Relaxed structures from a DFT study of N at the coincidence interface of Ru(0001) with TiN(001)

They can include metastable forms and reference structures, such as a clean host or a free molecule. Learned potentials proposed many of the starting structures, and made any amorphous part.

A periodic cell (N45Ru95Ti44), relaxed in r2SCAN with the first 38 atoms held:
184
Lattice="-2.7043 9.368 0 -10.8172 0 0 -0.429 -0.5017 21.4518" pbc="T T T"
Ti -2.168 0.465 18.149
N -4.201 0.799 18.135
Ti -6.295 1.341 18.107
N -8.354 1.766 18.148
Ti -3.885 2.95 18.144
N -5.932 3.42 18.097
Ti -7.97 3.885 18.119
Ti -5.561 5.494 18.135
N -7.658 6.037 18.132
Ti -9.691 6.379 18.146
N -5.207 7.596 18.126
Ti -7.274 8.098 18.121
N -9.36 8.602 18.129
N -10.891 -0.011 18.208
Ti -10.409 2.086 18.245
N -1.807 2.53 18.185
N -10.05 4.297 18.181
Ti -12.274 4.745 18.24
N -3.506 5.061 18.154
N -11.797 6.827 18.204
Ti -3.165 7.312 18.187
Ti -11.395 8.887 18.195
Ru -6.598 -0.209 20.249
Ru -7.976 2.171 20.239
Ru -5.228 7.061 20.241
Ru -3.906 0.036 20.282
Ru -2.406 2.287 20.295
Ru -9.383 4.516 20.277
Ru -3.836 4.66 20.254
Ru -7.951 6.779 20.281
Ru -1.024 -0.087 20.388
Ru -5.298 2.245 20.419
Ru -6.622 4.506 20.42
Ru -10.725 6.883 20.445
Ru -9.309 -0.116 20.604
Ru -13.286 6.917 20.571
Ru -10.657 2.24 20.667
Ru -11.979 4.565 20.661
Ru -4.775 1.172 1
Ru -2.064 1.17 1.024
Ru -6.14 3.494 1.043
Ru -3.421 3.521 1.039
Ru -7.482 5.831 1.019
Ru -4.777 5.883 1.013
Ru -8.818 8.166 1
Ru -6.136 8.224 0.955
Ru -7.451 1.161 1.071
Ru -8.805 3.52 1.123
Ru -10.16 5.868 1.149
Ru -3.445 8.197 1.065
Ru -10.196 1.177 1.209
Ru -11.571 3.508 1.205
Ru -2.098 5.857 1.158
Ru -11.533 8.209 1.188
Ru -6.099 0.38 3.167
Ru -3.406 0.384 3.177
Ru -0.729 0.374 3.231
Ru -7.46 2.714 3.198
Ru -4.753 2.719 3.186
Ru -2.083 2.704 3.228
Ru -8.811 5.069 3.203
Ru -6.101 5.071 3.177
Ru -3.43 5.059 3.191
Ru -10.161 7.418 3.228
Ru -7.453 7.415 3.179
Ru -4.774 7.411 3.181
Ru -8.809 0.392 3.263
Ru -10.166 2.737 3.271
Ru -11.523 5.078 3.264
Ru -12.888 7.414 3.261
Ru -4.723 1.162 5.319
Ru -6.096 3.487 5.296
Ru -7.456 5.834 5.286
Ru -4.716 5.863 5.339
Ru -8.806 8.197 5.309
Ru -6.071 8.206 5.321
Ru -7.445 1.147 5.367
Ru -10.163 1.155 5.392
Ru -2.033 1.152 5.4
Ru -11.52 3.503 5.382
Ru -8.802 3.503 5.367
Ru -3.376 3.512 5.36
Ru -2.043 5.848 5.382
Ru -10.162 5.858 5.376
Ru -11.512 8.187 5.394
Ru -3.388 8.189 5.376
Ru -6.057 5.069 7.332
Ru -7.426 7.38 7.329
Ru -6.057 0.402 7.411
Ru -7.459 2.694 7.431
Ru -4.695 2.702 7.408
Ru -8.82 5.055 7.443
Ru -10.121 2.732 7.513
Ru -11.474 5.064 7.526
Ru -3.389 5.052 7.519
Ru -10.146 7.422 7.526
Ru -4.701 7.381 7.512
Ru -0.653 0.339 7.567
Ru -8.789 0.398 7.561
Ru -3.421 0.42 7.583
Ru -2.033 2.689 7.55
Ru -12.831 7.373 7.596
N -4.564 0.318 9.336
Ru -6.063 3.521 9.324
Ru -7.387 5.819 9.339
Ru -6.093 8.08 9.504
Ru -8.695 8.222 9.458
Ru -11.405 3.507 9.561
Ru -1.888 1.058 9.736
Ru -7.33 1.235 9.663
Ru -10.019 1.275 9.676
Ru -3.433 3.383 9.709
Ru -1.957 5.719 9.651
Ru -4.836 5.752 9.738
Ru -11.423 8.273 9.728
Ru -8.678 3.568 9.765
Ru -10.076 5.914 9.766
Ru -3.338 7.973 9.755
Ti -4.243 0.83 11.245
Ti -7.771 6.012 11.744
Ti -10.887 0.047 11.85
N -2.19 0.543 11.82
N -6.352 1.297 11.753
N -3.86 3.006 11.79
Ti -5.922 3.391 11.757
N -8.105 3.831 11.837
N -5.539 5.59 11.814
Ti -5.191 7.676 11.848
N -7.323 8.152 11.82
Ti -9.461 8.598 11.833
Ti -8.476 1.742 11.871
N -10.509 2.107 11.88
Ti -1.795 2.619 11.868
Ti -10.194 4.23 11.895
N -12.254 4.731 11.859
Ti -3.465 5.153 11.865
N -9.805 6.348 11.859
Ti -11.872 6.808 11.888
N -3.15 7.338 11.869
N -11.503 8.897 11.87
Ti -2.189 0.485 13.922
N -4.241 0.877 13.936
Ti -6.301 1.307 13.917
Ti -3.876 2.954 13.918
N -5.96 3.428 13.887
Ti -8.041 3.861 13.918
N -3.5 5.133 13.947
Ti -5.592 5.541 13.895
N -7.672 5.987 13.893
Ti -9.761 6.39 13.95
N -5.228 7.698 13.926
Ti -7.305 8.152 13.893
N -9.399 8.536 13.92
N -10.882 0.027 13.955
N -8.413 1.716 13.95
Ti -10.513 2.114 13.981
N -1.783 2.58 13.959
N -10.141 4.269 13.972
Ti -12.237 4.716 13.981
N -11.859 6.831 13.965
Ti -3.136 7.309 13.969
Ti -11.492 8.933 13.969
Ti -4.223 0.84 16.043
N -6.307 1.299 16.026
Ti -8.4 1.728 16.047
N -3.856 2.983 16.037
Ti -5.936 3.419 15.999
N -8.031 3.859 16.031
Ti -3.491 5.117 16.048
N -5.579 5.546 16.026
Ti -7.658 6.007 16.015
Ti -5.209 7.655 16.031
N -7.298 8.111 16.029
Ti -9.38 8.566 16.03
Ti -10.863 0.03 16.073
N -2.138 0.438 16.051
N -10.496 2.147 16.105
Ti -1.767 2.586 16.078
Ti -10.132 4.252 16.086
N -12.21 4.696 16.103
N -9.752 6.407 16.056
Ti -11.843 6.816 16.07
N -3.114 7.252 16.082
N -11.479 8.961 16.083

A periodic cell (N45Ru95Ti44), relaxed in r2SCAN with the first 38 atoms held:
184
Lattice="-2.7043 9.368 0 -10.8172 0 0 -0.429 -0.5017 21.4518" pbc="T T T"
Ti -2.168 0.465 18.149
N -4.201 0.799 18.135
Ti -6.295 1.341 18.107
N -8.354 1.766 18.148
Ti -3.885 2.95 18.144
N -5.932 3.42 18.097
Ti -7.97 3.885 18.119
Ti -5.561 5.494 18.135
N -7.658 6.037 18.132
Ti -9.691 6.379 18.146
N -5.207 7.596 18.126
Ti -7.274 8.098 18.121
N -9.36 8.602 18.129
N -10.891 -0.011 18.208
Ti -10.409 2.086 18.245
N -1.807 2.53 18.185
N -10.05 4.297 18.181
Ti -12.274 4.745 18.24
N -3.506 5.061 18.154
N -11.797 6.827 18.204
Ti -3.165 7.312 18.187
Ti -11.395 8.887 18.195
Ru -6.598 -0.209 20.249
Ru -7.976 2.171 20.239
Ru -5.228 7.061 20.241
Ru -3.906 0.036 20.282
Ru -2.406 2.287 20.295
Ru -9.383 4.516 20.277
Ru -3.836 4.66 20.254
Ru -7.951 6.779 20.281
Ru -1.024 -0.087 20.388
Ru -5.298 2.245 20.419
Ru -6.622 4.506 20.42
Ru -10.725 6.883 20.445
Ru -9.309 -0.116 20.604
Ru -13.286 6.917 20.571
Ru -10.657 2.24 20.667
Ru -11.979 4.565 20.661
Ru -6.149 8.227 0.949
Ru -4.792 1.173 0.989
Ru -2.079 1.173 1.027
Ru -6.155 3.493 1.043
Ru -3.438 3.529 1.029
Ru -7.501 5.832 1.015
Ru -4.79 5.889 1.008
Ru -8.833 8.171 1.001
Ru -7.469 1.171 1.07
Ru -8.821 3.527 1.116
Ru -3.461 8.198 1.062
Ru -10.215 1.181 1.208
Ru -11.585 3.513 1.204
Ru -10.175 5.872 1.151
Ru -2.121 5.859 1.156
Ru -11.555 8.213 1.188
Ru -6.129 0.388 3.154
Ru -3.432 0.386 3.165
Ru -0.753 0.377 3.239
Ru -7.489 2.731 3.205
Ru -4.783 2.737 3.185
Ru -2.113 2.719 3.21
Ru -8.842 5.076 3.21
Ru -6.13 5.081 3.16
Ru -3.466 5.069 3.211
Ru -10.195 7.426 3.216
Ru -7.478 7.425 3.165
Ru -4.803 7.414 3.195
Ru -8.843 0.403 3.259
Ru -10.197 2.745 3.266
Ru -11.558 5.09 3.264
Ru -12.923 7.423 3.261
Ru -7.491 1.177 5.341
Ru -4.77 1.163 5.278
Ru -6.136 3.482 5.329
Ru -7.529 5.875 5.31
Ru -8.854 8.205 5.289
Ru -6.113 8.223 5.338
Ru -10.208 1.175 5.394
Ru -2.064 1.178 5.367
Ru -11.557 3.518 5.37
Ru -8.864 3.512 5.373
Ru -3.394 3.523 5.375
Ru -10.204 5.876 5.367
Ru -4.756 5.883 5.379
Ru -2.101 5.865 5.386
Ru -11.56 8.213 5.395
Ru -3.439 8.197 5.394
N -6.165 5.078 6.432
Ru -6.112 0.378 7.373
Ru -7.547 2.7 7.448
Ru -4.701 2.683 7.393
Ru -7.499 7.471 7.363
Ru -3.398 0.42 7.486
Ru -2.052 2.708 7.549
Ru -10.181 2.768 7.541
Ru -11.534 5.107 7.525
Ru -8.911 5.063 7.465
Ru -10.207 7.452 7.504
Ru -0.722 0.335 7.605
Ru -8.823 0.452 7.566
Ru -3.419 5.058 7.557
Ru -12.884 7.428 7.57
Ru -4.774 7.428 7.562
Ru -6.058 3.712 9.175
Ru -7.286 5.816 9.193
Ru -4.772 1.176 9.438
Ru -8.789 8.246 9.428
Ru -7.315 1.251 9.618
Ru -11.463 3.596 9.595
Ru -1.975 5.871 9.603
Ru -6.255 8.203 9.6
Ru -10.155 1.335 9.729
Ru -3.431 3.44 9.743
Ru -8.678 3.621 9.746
Ru -3.346 8.088 9.729
Ru -2.048 1.044 9.777
Ru -4.796 5.843 9.778
Ru -10.117 5.955 9.751
Ru -11.481 8.351 9.763
Ti -5.895 3.309 11.628
Ti -7.727 6.024 11.638
Ti -4.14 0.795 11.811
N -6.351 1.281 11.776
N -3.819 3.048 11.837
N -8.061 3.818 11.807
N -5.518 5.577 11.817
N -9.768 6.342 11.842
N -7.246 8.109 11.773
Ti -9.443 8.577 11.822
Ti -10.857 0.025 11.896
N -2.104 0.511 11.88
Ti -8.453 1.721 11.859
N -10.474 2.082 11.867
Ti -1.749 2.618 11.867
Ti -10.154 4.229 11.885
N -12.196 4.695 11.899
Ti -3.421 5.155 11.872
Ti -11.838 6.781 11.895
N -3.103 7.319 11.883
Ti -5.137 7.66 11.857
N -11.473 8.88 11.881
N -4.218 0.863 13.906
Ti -6.304 1.313 13.92
N -8.391 1.71 13.945
Ti -3.855 2.998 13.923
N -5.937 3.417 13.868
Ti -8.003 3.875 13.897
Ti -5.576 5.51 13.878
N -7.649 5.97 13.874
Ti -9.729 6.379 13.944
N -5.195 7.677 13.937
Ti -7.286 8.072 13.912
N -9.368 8.522 13.916
N -10.846 0.013 13.978
Ti -2.124 0.473 13.962
Ti -10.48 2.115 13.989
N -1.752 2.574 13.971
N -10.108 4.261 13.967
Ti -12.199 4.699 13.993
N -3.473 5.127 13.957
N -11.829 6.815 13.971
Ti -3.106 7.282 13.986
Ti -11.464 8.912 13.976
Ti -4.21 0.829 16.012
N -6.299 1.297 16.026
Ti -8.388 1.727 16.049
N -3.846 2.981 16.04
Ti -5.93 3.416 16.011
N -8.016 3.853 16.024
N -5.567 5.538 16.022
Ti -7.644 6.002 16.018
Ti -5.196 7.641 16.039
N -7.284 8.099 16.026
Ti -9.367 8.563 16.026
Ti -10.846 0.026 16.08
N -2.121 0.432 16.063
N -10.48 2.142 16.106
Ti -1.748 2.59 16.092
Ti -10.111 4.246 16.087
N -12.194 4.69 16.111
Ti -3.481 5.112 16.06
N -9.737 6.401 16.054
Ti -11.827 6.804 16.076
N -3.1 7.244 16.091
N -11.464 8.957 16.086

A periodic cell (N45Ru96Ti44), relaxed in r2SCAN with the first 38 atoms held:
185
Lattice="-2.7043 9.368 0 -10.8172 0 0 -0.429 -0.5017 21.4518" pbc="T T T"
Ti -2.168 0.465 18.149
N -4.201 0.799 18.135
Ti -6.295 1.341 18.107
N -8.354 1.766 18.148
Ti -3.885 2.95 18.144
N -5.932 3.42 18.097
Ti -7.97 3.885 18.119
Ti -5.561 5.494 18.135
N -7.658 6.037 18.132
Ti -9.691 6.379 18.146
N -5.207 7.596 18.126
Ti -7.274 8.098 18.121
N -9.36 8.602 18.129
N -10.891 -0.011 18.208
Ti -10.409 2.086 18.245
N -1.807 2.53 18.185
N -10.05 4.297 18.181
Ti -12.274 4.745 18.24
N -3.506 5.061 18.154
N -11.797 6.827 18.204
Ti -3.165 7.312 18.187
Ti -11.395 8.887 18.195
Ru -6.598 -0.209 20.249
Ru -7.976 2.171 20.239
Ru -5.228 7.061 20.241
Ru -3.906 0.036 20.282
Ru -2.406 2.287 20.295
Ru -9.383 4.516 20.277
Ru -3.836 4.66 20.254
Ru -7.951 6.779 20.281
Ru -1.024 -0.087 20.388
Ru -5.298 2.245 20.419
Ru -6.622 4.506 20.42
Ru -10.725 6.883 20.445
Ru -9.309 -0.116 20.604
Ru -13.286 6.917 20.571
Ru -10.657 2.24 20.667
Ru -11.979 4.565 20.661
Ru -6.145 8.228 0.946
Ru -4.788 1.175 0.983
Ru -2.077 1.175 1.016
Ru -6.15 3.498 1.037
Ru -3.435 3.528 1.029
Ru -7.494 5.83 1.008
Ru -4.789 5.89 1
Ru -8.826 8.173 0.992
Ru -7.461 1.166 1.061
Ru -8.817 3.531 1.114
Ru -10.17 5.876 1.141
Ru -2.114 5.861 1.143
Ru -3.451 8.203 1.057
Ru -10.208 1.184 1.202
Ru -11.579 3.516 1.197
Ru -11.547 8.215 1.182
Ru -7.471 7.424 3.145
Ru -8.831 0.405 3.249
Ru -6.118 0.387 3.155
Ru -3.429 0.391 3.157
Ru -0.748 0.384 3.223
Ru -7.477 2.732 3.179
Ru -4.774 2.732 3.173
Ru -2.105 2.725 3.193
Ru -8.828 5.081 3.189
Ru -6.118 5.081 3.168
Ru -3.451 5.07 3.181
Ru -12.91 7.422 3.249
Ru -10.181 7.428 3.208
Ru -4.795 7.42 3.155
Ru -10.187 2.753 3.252
Ru -11.544 5.094 3.251
Ru -7.472 1.182 5.307
Ru -4.761 1.164 5.287
Ru -2.072 1.189 5.317
Ru -8.829 3.519 5.337
Ru -6.13 3.507 5.287
Ru -3.398 3.535 5.349
Ru -10.182 5.869 5.349
Ru -7.48 5.855 5.276
Ru -4.749 5.879 5.32
Ru -8.829 8.2 5.285
Ru -6.108 8.209 5.289
Ru -10.194 1.183 5.359
Ru -11.548 3.522 5.357
Ru -2.079 5.86 5.357
Ru -11.538 8.209 5.375
Ru -3.432 8.202 5.356
Ru -6.089 5.087 7.335
Ru -7.462 7.425 7.337
Ru -6.146 0.383 7.371
Ru -3.366 0.383 7.444
Ru -7.508 2.71 7.422
Ru -4.735 2.737 7.366
Ru -8.846 5.068 7.429
Ru -0.753 0.381 7.509
Ru -8.798 0.452 7.511
Ru -2.06 2.696 7.508
Ru -10.157 2.782 7.52
Ru -11.521 5.113 7.492
Ru -3.417 5.078 7.506
Ru -12.883 7.367 7.52
Ru -10.18 7.42 7.472
Ru -4.788 7.406 7.504
N -10.214 -0.196 8.878
Ru -6.095 3.537 9.319
Ru -7.441 5.87 9.33
Ru -4.751 1.172 9.375
Ru -8.779 8.221 9.414
Ru -11.514 3.57 9.531
Ru -1.984 5.783 9.602
Ru -6.209 8.177 9.557
Ru -7.264 1.257 9.672
Ru -3.429 3.444 9.743
Ru -8.673 3.609 9.718
Ru -4.905 5.793 9.697
Ru -2.092 1.064 9.807
Ru -10.137 5.948 9.76
Ru -10.135 1.462 9.914
Ru -3.402 7.956 9.863
Ru -11.441 8.297 9.874
Ti -4.157 0.799 11.806
N -6.357 1.275 11.807
Ti -5.876 3.36 11.761
N -8.083 3.815 11.839
N -5.522 5.571 11.826
Ti -7.74 5.999 11.767
N -7.27 8.119 11.815
Ti -10.88 0.005 11.948
N -2.119 0.51 11.894
Ti -8.436 1.734 11.889
N -10.482 2.082 11.914
Ti -1.766 2.63 11.873
N -3.821 3.044 11.851
Ti -10.174 4.22 11.881
N -12.212 4.698 11.931
Ti -3.444 5.149 11.864
N -9.781 6.329 11.869
Ti -11.834 6.755 11.91
N -3.135 7.301 11.892
Ti -5.19 7.643 11.874
Ti -9.418 8.584 11.857
N -11.473 8.87 11.931
N -4.225 0.867 13.915
Ti -6.301 1.31 13.938
Ti -3.846 2.994 13.948
N -5.943 3.419 13.896
Ti -8.024 3.867 13.931
Ti -5.576 5.513 13.918
N -7.658 5.966 13.904
Ti -7.294 8.083 13.94
N -9.374 8.517 13.939
N -10.858 0.007 13.998
Ti -2.141 0.473 13.967
N -8.396 1.707 13.969
Ti -10.49 2.113 13.999
N -1.758 2.571 13.979
N -10.119 4.256 13.975
Ti -12.211 4.696 14.008
N -3.48 5.127 13.962
Ti -9.746 6.374 13.965
N -11.84 6.811 13.986
Ti -3.118 7.274 13.99
N -5.206 7.675 13.953
Ti -11.465 8.908 13.982
Ti -4.212 0.828 16.026
N -6.301 1.294 16.036
Ti -5.931 3.415 16.014
N -8.022 3.851 16.04
N -5.569 5.539 16.037
Ti -7.65 6.001 16.023
Ti -5.2 7.642 16.05
N -7.288 8.1 16.041
Ti -9.371 8.562 16.041
Ti -10.852 0.024 16.087
N -2.125 0.432 16.068
Ti -8.392 1.726 16.066
N -10.485 2.14 16.112
Ti -1.754 2.591 16.102
N -3.848 2.981 16.051
Ti -10.119 4.246 16.099
N -12.199 4.689 16.122
Ti -3.482 5.112 16.068
N -9.743 6.399 16.065
Ti -11.831 6.799 16.091
N -3.104 7.243 16.092
N -11.469 8.953 16.092

A periodic cell (N45Ru96Ti44), relaxed in r2SCAN with the first 38 atoms held:
185
Lattice="-2.7043 9.368 0 -10.8172 0 0 -0.429 -0.5017 21.4518" pbc="T T T"
Ti -2.168 0.465 18.149
N -4.201 0.799 18.135
Ti -6.295 1.341 18.107
N -8.354 1.766 18.148
Ti -3.885 2.95 18.144
N -5.932 3.42 18.097
Ti -7.97 3.885 18.119
Ti -5.561 5.494 18.135
N -7.658 6.037 18.132
Ti -9.691 6.379 18.146
N -5.207 7.596 18.126
Ti -7.274 8.098 18.121
N -9.36 8.602 18.129
N -10.891 -0.011 18.208
Ti -10.409 2.086 18.245
N -1.807 2.53 18.185
N -10.05 4.297 18.181
Ti -12.274 4.745 18.24
N -3.506 5.061 18.154
N -11.797 6.827 18.204
Ti -3.165 7.312 18.187
Ti -11.395 8.887 18.195
Ru -6.598 -0.209 20.249
Ru -7.976 2.171 20.239
Ru -5.228 7.061 20.241
Ru -3.906 0.036 20.282
Ru -2.406 2.287 20.295
Ru -9.383 4.516 20.277
Ru -3.836 4.66 20.254
Ru -7.951 6.779 20.281
Ru -1.024 -0.087 20.388
Ru -5.298 2.245 20.419
Ru -6.622 4.506 20.42
Ru -10.725 6.883 20.445
Ru -9.309 -0.116 20.604
Ru -13.286 6.917 20.571
Ru -10.657 2.24 20.667
Ru -11.979 4.565 20.661
Ru -6.153 8.234 0.947
Ru -4.797 1.177 0.983
Ru -2.081 1.18 1.023
Ru -6.16 3.503 1.036
Ru -3.442 3.534 1.027
Ru -7.501 5.834 1.01
Ru -4.797 5.895 1.004
Ru -8.837 8.177 0.993
Ru -7.467 1.172 1.061
Ru -8.828 3.535 1.116
Ru -10.179 5.881 1.142
Ru -2.119 5.867 1.147
Ru -3.462 8.208 1.051
Ru -10.219 1.188 1.202
Ru -11.587 3.519 1.201
Ru -11.556 8.222 1.182
Ru -3.445 0.399 3.149
Ru -8.848 0.415 3.246
Ru -6.136 0.396 3.154
Ru -0.763 0.393 3.229
Ru -7.493 2.74 3.179
Ru -4.793 2.742 3.167
Ru -2.121 2.731 3.205
Ru -11.562 5.107 3.247
Ru -8.846 5.092 3.198
Ru -6.137 5.092 3.172
Ru -3.469 5.089 3.176
Ru -12.928 7.438 3.246
Ru -10.197 7.437 3.209
Ru -7.486 7.433 3.151
Ru -4.81 7.432 3.162
Ru -10.202 2.757 3.26
Ru -7.504 1.19 5.321
Ru -4.784 1.188 5.276
Ru -8.857 3.539 5.334
Ru -6.146 3.517 5.288
Ru -3.443 3.555 5.297
Ru -7.507 5.866 5.284
Ru -4.768 5.899 5.334
Ru -8.855 8.211 5.287
Ru -6.126 8.225 5.294
Ru -10.214 1.192 5.377
Ru -2.088 1.191 5.35
Ru -11.572 3.544 5.351
Ru -10.209 5.887 5.353
Ru -2.099 5.887 5.361
Ru -11.566 8.224 5.371
Ru -3.45 8.218 5.358
Ru -6.114 5.103 7.336
Ru -7.481 7.438 7.329
Ru -6.146 0.412 7.36
Ru -3.444 0.395 7.448
Ru -7.544 2.744 7.404
Ru -4.74 2.752 7.383
Ru -8.886 5.078 7.441
Ru -0.742 0.345 7.55
Ru -8.845 0.428 7.53
Ru -10.174 2.837 7.521
Ru -2.134 2.765 7.481
Ru -11.53 5.13 7.512
Ru -3.445 5.068 7.491
Ru -10.227 7.45 7.488
Ru -4.792 7.449 7.522
Ru -12.92 7.476 7.544
N -11.632 2.074 8.851
Ru -6.133 3.546 9.322
Ru -7.46 5.886 9.32
Ru -4.8 1.187 9.412
Ru -8.804 8.24 9.394
Ru -7.405 1.235 9.539
Ru -2.038 5.902 9.53
Ru -6.282 8.185 9.583
Ru -4.899 5.821 9.694
Ru -10.114 5.965 9.747
Ru -10.078 1.279 9.801
Ru -3.539 3.467 9.782
Ru -8.664 3.628 9.772
Ru -3.405 8.032 9.764
Ru -11.527 8.336 9.752
Ru -2.131 0.988 9.877
Ru -11.573 3.766 9.862
Ti -4.188 0.793 11.846
N -6.331 1.275 11.831
Ti -5.858 3.358 11.775
N -8.048 3.803 11.845
N -12.154 4.62 11.842
N -5.501 5.574 11.822
Ti -7.702 6.016 11.766
N -7.247 8.107 11.817
Ti -9.432 8.571 11.811
Ti -10.826 -0.007 11.892
N -2.117 0.48 11.904
Ti -8.411 1.726 11.892
N -10.465 2.066 11.922
N -3.811 3.031 11.873
Ti -10.104 4.21 11.91
Ti -3.431 5.155 11.855
N -9.76 6.335 11.86
Ti -11.826 6.753 11.879
N -3.109 7.298 11.868
Ti -5.154 7.643 11.861
N -11.463 8.855 11.882
Ti -1.787 2.571 11.958
N -4.216 0.855 13.933
Ti -6.301 1.292 13.946
N -5.932 3.415 13.901
Ti -7.999 3.864 13.934
Ti -5.552 5.522 13.918
N -7.642 5.964 13.905
N -5.188 7.668 13.947
Ti -7.287 8.074 13.938
N -9.368 8.511 13.925
N -10.841 -0.006 13.982
Ti -2.121 0.437 13.975
N -8.383 1.696 13.965
Ti -10.471 2.098 14.001
N -1.746 2.555 14.002
Ti -3.844 2.997 13.957
N -10.101 4.247 13.987
Ti -12.189 4.686 13.981
N -3.459 5.118 13.952
Ti -9.738 6.377 13.958
N -11.825 6.798 13.961
Ti -3.093 7.264 13.982
Ti -11.458 8.893 13.98
Ti -4.211 0.82 16.028
N -6.297 1.289 16.043
Ti -5.922 3.413 16.015
N -8.015 3.849 16.04
N -5.561 5.537 16.038
Ti -7.645 6 16.022
Ti -5.188 7.635 16.048
N -7.282 8.095 16.039
Ti -9.371 8.556 16.041
Ti -10.838 0.013 16.09
N -2.118 0.424 16.069
Ti -8.388 1.718 16.061
N -10.477 2.133 16.115
Ti -1.746 2.584 16.093
N -3.842 2.978 16.056
Ti -10.113 4.243 16.098
N -12.189 4.684 16.106
Ti -3.471 5.113 16.062
N -9.737 6.396 16.062
Ti -11.823 6.797 16.075
N -3.096 7.239 16.09
N -11.463 8.949 16.091
